Relaxed structures: R-3 BaSnF6(01-12) on R-3c InF3(10-14)

1 cell of BaSnF6(01-12) on 1 of InF3(10-14), with [01-1-1] along [1-210]; the film is strained by +4.8% and +4.2% in the plane and −2.5% along its normal. The learned potential PET-MAD placed the film on the substrate, for up to three pairs of terminations. DFT then relaxed up to 6 Å on each side of the interface, with the rest of the substrate held and the rest of the film rigid, and the same atoms of each slab alone.

The interface (6 Ba, 78 F, 14 In and 6 Sn atoms), relaxed in r2SCAN+rVV10:
104
Lattice="5.0827 0 0 0 7.6715 0 0 0 53.76" pbc="T T F"
F 1.116 3.408 7.409
F 3.954 7.295 7.447
In 0.065 2.79 8.914
In 5.019 6.635 8.925
F 0.828 0.858 9.043
F 4.273 4.696 9.018
F 3.441 2.084 9.832
F 1.65 5.92 9.831
F 0.933 3.143 10.768
F 4.158 6.971 10.783
In 2.567 2.33 11.737
In 2.513 6.166 11.739
F 1.75 0.426 11.76
F 3.331 4.262 11.754
F 4.245 1.588 12.681
F 0.838 5.421 12.681
F 1.673 2.641 13.595
F 3.409 6.476 13.595
In 0 1.873 14.563
F 4.277 3.791 14.563
In 0 5.709 14.563
F 0.805 7.627 14.563
F 3.409 1.105 15.531
F 1.673 4.941 15.531
F 0.868 2.172 16.429
F 4.215 6.008 16.429
In 2.541 1.405 17.397
F 3.347 3.323 17.397
In 2.541 5.24 17.397
F 1.736 7.158 17.397
F 4.215 0.637 18.365
F 0.868 4.473 18.365
F 1.673 1.704 19.264
F 3.409 5.54 19.264
In 0 0.936 20.232
F 4.277 2.854 20.232
In 0 4.772 20.232
F 0.805 6.69 20.232
F 3.409 0.169 21.2
F 1.673 4.004 21.2
F 0.888 1.228 22.083
F 4.216 5.051 22.098
In 2.556 0.465 23.072
F 3.323 2.397 23.053
In 2.532 4.305 23.058
F 1.754 6.222 23.061
F 4.239 7.402 24.033
F 0.871 3.607 24.092
F 1.663 0.764 24.911
F 3.354 4.616 24.944
F 4.263 1.998 25.815
In 5.077 0.061 25.924
In 5.023 3.931 25.914
F 0.853 5.771 26.054
F 3.537 6.77 26.806
F 1.342 2.911 27.135
F 0.924 0.488 27.726
F 4.377 4.06 27.956
F 3.842 1.46 28.597
Sn 0.363 2.527 28.905
Ba 2.642 6.641 29.135
F 1.732 3.859 29.51
F 1.385 1.277 30.054
F 0.233 6.253 30.201
F 4.589 3.095 30.605
F 3.734 0.399 31.334
F 3.2 5.428 31.617
Ba 2.286 2.781 32.075
Sn 4.759 6.562 32.084
F 1.262 7.63 32.577
F 0.69 5.042 32.84
F 4.928 2.328 33.393
F 4.108 6.935 33.895
F 3.186 4.191 34.337
F 2.632 1.606 34.663
Sn 4.199 2.711 35.19
Ba 1.66 6.548 35.188
F 0.684 3.818 35.715
F 0.131 1.232 36.043
F 4.292 6.164 36.483
F 3.472 3.099 36.985
F 2.55 0.355 37.428
F 1.996 5.441 37.754
Ba 1.024 2.712 38.278
Sn 3.563 6.547 38.28
F 0.048 7.654 38.805
F 4.578 5.068 39.133
F 3.656 2.328 39.573
F 2.836 6.935 40.075
F 1.914 4.191 40.518
F 1.398 1.583 40.872
Sn 2.941 2.719 41.352
Ba 0.44 6.578 41.454
F 4.441 3.899 41.902
F 4.039 1.28 42.152
F 3.14 6.356 42.779
F 2.269 2.948 43.211
F 1.207 0.299 43.76
F 0.966 5.303 43.899
Ba 4.924 2.717 44.324
Sn 2.394 6.552 44.618
F 3.639 0.389 44.998
F 3.442 4.935 45.13
F 1.527 6.717 46.318

The strained slab of R-3 BaSnF6(01-12) alone (6 Ba, 36 F and 6 Sn atoms), relaxed in r2SCAN+rVV10:
48
Lattice="5.0827 0 0 0 7.6715 0 0 0 33.6" pbc="T T F"
F 1.083 2.585 7.239
F 4.254 4.34 8.452
F 4.069 1.235 8.573
Sn 0.236 2.734 8.945
Ba 2.785 6.564 9.225
F 1.662 3.987 9.657
F 1.438 1.32 9.787
F 0.344 6.365 10.295
F 4.59 2.91 10.787
F 3.662 0.326 11.406
F 3.281 5.377 11.616
Ba 2.201 2.688 12.08
Sn 4.777 6.555 12.166
F 1.24 0 12.665
F 0.743 5.055 12.906
F 4.902 2.28 13.466
F 4.082 6.887 13.968
F 3.161 4.143 14.41
F 2.607 1.558 14.736
Sn 4.174 2.663 15.262
Ba 1.634 6.5 15.261
F 0.658 3.77 15.788
F 0.106 1.184 16.116
F 4.266 6.116 16.556
F 3.446 3.052 17.058
F 2.525 0.308 17.5
F 1.971 5.394 17.826
Ba 0.998 2.664 18.351
Sn 3.538 6.499 18.352
F 0.022 7.606 18.878
F 4.553 5.02 19.206
F 3.63 2.28 19.646
F 2.811 6.887 20.148
F 1.889 4.143 20.591
F 1.373 1.535 20.944
Sn 2.916 2.671 21.425
Ba 0.414 6.53 21.527
F 4.415 3.851 21.974
F 4.013 1.232 22.225
F 3.114 6.308 22.851
F 2.243 2.9 23.283
F 1.181 0.251 23.832
F 0.941 5.255 23.971
Ba 4.899 2.669 24.396
Sn 2.368 6.504 24.691
F 3.613 0.341 25.071
F 3.416 4.888 25.203
F 1.501 6.67 26.39
